Crystal record: IrAsO2F6 (Cmmm)

IrAsO2F6 was modelled from CoNO2F6 (C2/m; itself a constructed crystal) by replacing Co by Ir, then replacing N by As.

How was it computed?
HSE06+D3: hybrid DFT (VASP), gave the structure
r2SCAN+D3(BJ): meta-GGA DFT (VASP), relaxed for itself
MS1: meta-GGA DFT (VASP), at the HSE06+D3 geometry

Computing times, on virtual CPUs of a shared Intel Xeon server
Method | k-points | One run
HSE06+D3 (VASP) | 3×3×3 | 5.7 min on 16 CPUs
r2SCAN+D3(BJ) (VASP) | 7×7×6 | 7.2 min on 8 CPUs
MS1 (VASP) | 7×7×6 | 13 min on 4 CPUs
One run is the wall time to compute the 10-atom cell from scratch, at fixed geometry with those k-points, plus any analysis of its bands, orbitals and charges, which differs between methods. Semilocal runs correct the energies, forces and stresses of HSE06+D3 (VASP) for a coarse k-mesh, and a single run's time leaves them out.

The cell's proportions changed by 35% as it relaxed. A machine-learned potential finds that this structure, once disturbed, distorts and gains at least 21 meV per atom. Spin-orbit coupling is left out of the properties listed below, though the crystal holds Ir. HSE06+D3 (VASP): In tests on layered crystals, this functional mostly had a layer's own lattice within 1%, but put the layers 2 to 3% too far apart. MS1 is a meta-GGA “made simple”, with one fitted parameter. MS1 typically makes a semiconductor's gap 0.6 eV too narrow. The HSE06+D3 k-mesh is coarse, which can put its gap about 0.05 eV off. The spins were started parallel, and another order may lie lower.

Where are the atoms?
The crystal is orthorhombic (Cmmm). Its primitive cell in fractional coordinates:
a, b, c = 5.024, 5.024, 5.85 Å; α, β, γ = 90°, 90°, 71.6°
As 0.5 0.5 0.5
O 0.3052 0.3052 0.5
O 0.6948 0.6948 0.5
F 0.2249 0.2249 0
F 0.7751 0.7751 0
F 0.7685 0.2315 0.232
F 0.2315 0.7685 0.768
F 0.7685 0.2315 0.768
F 0.2315 0.7685 0.232
Ir 0 0 0

What does the calculation predict?
Property | Method and value
Band gap (eV) | HSE06+D3 gives 2.17, r2SCAN+D3(BJ) gives 0.55, MS1 gives 0.57
Formation energy (eV/atom) | r2SCAN+D3(BJ) gives −1.306
Spin moment per atom (μB) | HSE06+D3 gives 0.20, r2SCAN+D3(BJ) gives 0.20, MS1 gives 0.20
Volume per atom (Å³) | HSE06+D3 gives 14.01, r2SCAN+D3(BJ) gives 13.04

Local-orbital LDA in the program SIESTA disagrees on the band gap, giving 0.00 eV.